Relaxed structures: Fm-3m Al(100) on Pnma Ir2Si(001)

8 cells of Al(100) on 3 of Ir2Si(001), with [001] along [010]; the film is strained by +0.0% and −0.7% in the plane and +0.5% along its normal. The learned potential PET-MAD placed the film on the substrate, for up to three pairs of terminations. DFT then relaxed up to 6 Å on each side of the interface, with the rest of the substrate held and the rest of the film rigid, and the same atoms of each slab alone.

The interface (Al48Ir48Si24), relaxed in r2SCAN+rVV10:
120
Lattice="3.9764 0 0 0 15.7941 0 0 0 40.32" pbc="T T F"
Ir 0.998 1.65 7.149
Ir 0.998 6.914 7.149
Ir 0.998 12.179 7.149
Si 0.996 4.06 7.301
Si 0.996 9.325 7.301
Si 0.996 14.589 7.301
Ir 2.986 0.075 7.911
Ir 2.986 5.34 7.911
Ir 2.986 10.604 7.911
Ir 2.983 2.783 8.64
Ir 2.983 8.048 8.64
Ir 2.983 13.313 8.64
Si 0.993 1.564 9.487
Si 0.993 6.829 9.487
Si 0.993 12.094 9.487
Ir 0.995 4.396 9.719
Ir 0.995 9.66 9.719
Ir 0.995 14.925 9.719
Ir 2.983 0.846 10.76
Ir 2.983 6.11 10.76
Ir 2.983 11.375 10.76
Si 2.983 3.698 10.992
Si 2.983 8.963 10.992
Si 2.983 14.228 10.992
Ir 0.995 2.497 11.777
Ir 0.995 7.762 11.777
Ir 0.995 13.027 11.777
Ir 0.994 5.14 12.497
Ir 0.994 10.405 12.497
Ir 0.994 15.669 12.497
Si 2.982 1.083 13.258
Si 2.982 6.348 13.258
Si 2.982 11.613 13.258
Ir 2.982 3.479 13.466
Ir 2.982 8.743 13.466
Ir 2.982 14.008 13.466
Ir 0.994 1.786 14.595
Ir 0.994 7.051 14.595
Ir 0.994 12.315 14.595
Si 0.994 4.181 14.803
Si 0.994 9.446 14.803
Si 0.994 14.711 14.803
Ir 2.982 0.125 15.565
Ir 2.982 5.389 15.565
Ir 2.982 10.654 15.565
Ir 2.982 2.778 16.273
Ir 2.982 8.04 16.292
Ir 2.982 13.297 16.303
Si 0.993 1.529 17.097
Si 0.994 6.802 17.059
Si 0.994 12.171 17.119
Ir 0.994 9.698 17.246
Ir 0.994 4.387 17.288
Ir 0.993 14.916 17.296
Ir 2.981 0.845 18.312
Ir 2.982 6.091 18.334
Ir 2.982 11.382 18.319
Si 2.982 3.656 18.61
Si 2.982 8.981 18.586
Si 2.982 14.34 18.856
Ir 0.994 7.791 19.365
Ir 0.993 2.466 19.49
Ir 0.993 13.058 19.482
Ir 0.994 10.422 20.092
Ir 0.993 5.258 20.164
Si 2.981 1.146 20.611
Si 2.982 6.48 20.717
Si 2.982 11.542 20.664
Ir 2.982 8.794 21.14
Ir 2.981 3.551 21.173
Ir 2.981 13.738 21.428
Ir 0.993 15.791 21.393
Al 0.993 2.317 22.107
Al 0.993 9.568 22.517
Al 0.993 5.153 22.581
Al 0.992 13.734 22.933
Al 2.981 15.737 23.061
Al 2.98 7.554 23.205
Al 2.98 11.82 23.183
Al 2.981 3.521 23.566
Al 2.98 9.646 25.028
Al 0.992 11.586 24.985
Al 2.98 5.684 25.103
Al 0.992 7.69 25.082
Al 2.98 13.603 25.197
Al 0.991 15.471 25.181
Al 2.98 1.581 25.276
Al 0.992 3.661 25.256
Al 0.991 5.683 27.14
Al 0.991 9.612 27.123
Al 0.991 1.688 27.225
Al 2.979 7.659 27.18
Al 2.979 11.557 27.152
Al 0.991 13.503 27.213
Al 2.98 3.685 27.252
Al 2.979 15.472 27.257
Al 2.979 1.7 29.237
Al 0.991 3.674 29.237
Al 2.979 5.649 29.237
Al 0.991 7.623 29.237
Al 2.979 9.597 29.237
Al 0.991 11.571 29.237
Al 2.979 13.546 29.237
Al 0.991 15.52 29.237
Al 0.991 1.699 31.256
Al 2.979 3.674 31.256
Al 0.991 5.648 31.256
Al 2.979 7.622 31.256
Al 0.991 9.596 31.256
Al 2.979 11.571 31.256
Al 0.991 13.545 31.256
Al 2.979 15.519 31.256
Al 2.981 1.698 33.291
Al 0.992 3.672 33.291
Al 2.981 5.647 33.291
Al 0.992 7.621 33.291
Al 2.981 9.595 33.291
Al 0.992 11.569 33.291
Al 2.981 13.544 33.291
Al 0.992 15.518 33.291

The strained slab of Fm-3m Al(100) alone (Al48), relaxed in r2SCAN+rVV10:
48
Lattice="3.9764 0 0 0 15.7941 0 0 0 24" pbc="T T F"
Al 0.993 1.682 6.933
Al 2.982 3.656 6.933
Al 0.993 5.631 6.933
Al 2.982 7.605 6.933
Al 0.993 9.579 6.933
Al 2.982 11.553 6.933
Al 0.993 13.528 6.933
Al 2.982 15.502 6.933
Al 2.98 1.682 8.967
Al 0.991 3.657 8.967
Al 2.98 5.631 8.967
Al 0.991 7.605 8.967
Al 2.98 9.579 8.967
Al 0.991 11.554 8.967
Al 2.98 13.528 8.967
Al 0.991 15.502 8.967
Al 0.99 1.682 10.987
Al 2.979 3.656 10.987
Al 0.99 5.63 10.987
Al 2.979 7.604 10.987
Al 0.99 9.579 10.987
Al 2.979 11.553 10.987
Al 0.99 13.527 10.987
Al 2.979 15.502 10.987
Al 2.978 1.682 13.012
Al 0.99 3.656 13.012
Al 2.978 5.63 13.012
Al 0.99 7.605 13.012
Al 2.978 9.579 13.012
Al 0.99 11.553 13.012
Al 2.978 13.527 13.012
Al 0.99 15.502 13.012
Al 0.989 1.681 15.032
Al 2.978 3.655 15.032
Al 0.989 5.63 15.032
Al 2.978 7.604 15.032
Al 0.989 9.578 15.032
Al 2.978 11.552 15.032
Al 0.989 13.527 15.032
Al 2.978 15.501 15.032
Al 2.979 1.68 17.067
Al 0.991 3.654 17.067
Al 2.979 5.628 17.067
Al 0.991 7.603 17.067
Al 2.979 9.577 17.067
Al 0.991 11.551 17.067
Al 2.979 13.525 17.067
Al 0.991 15.5 17.067
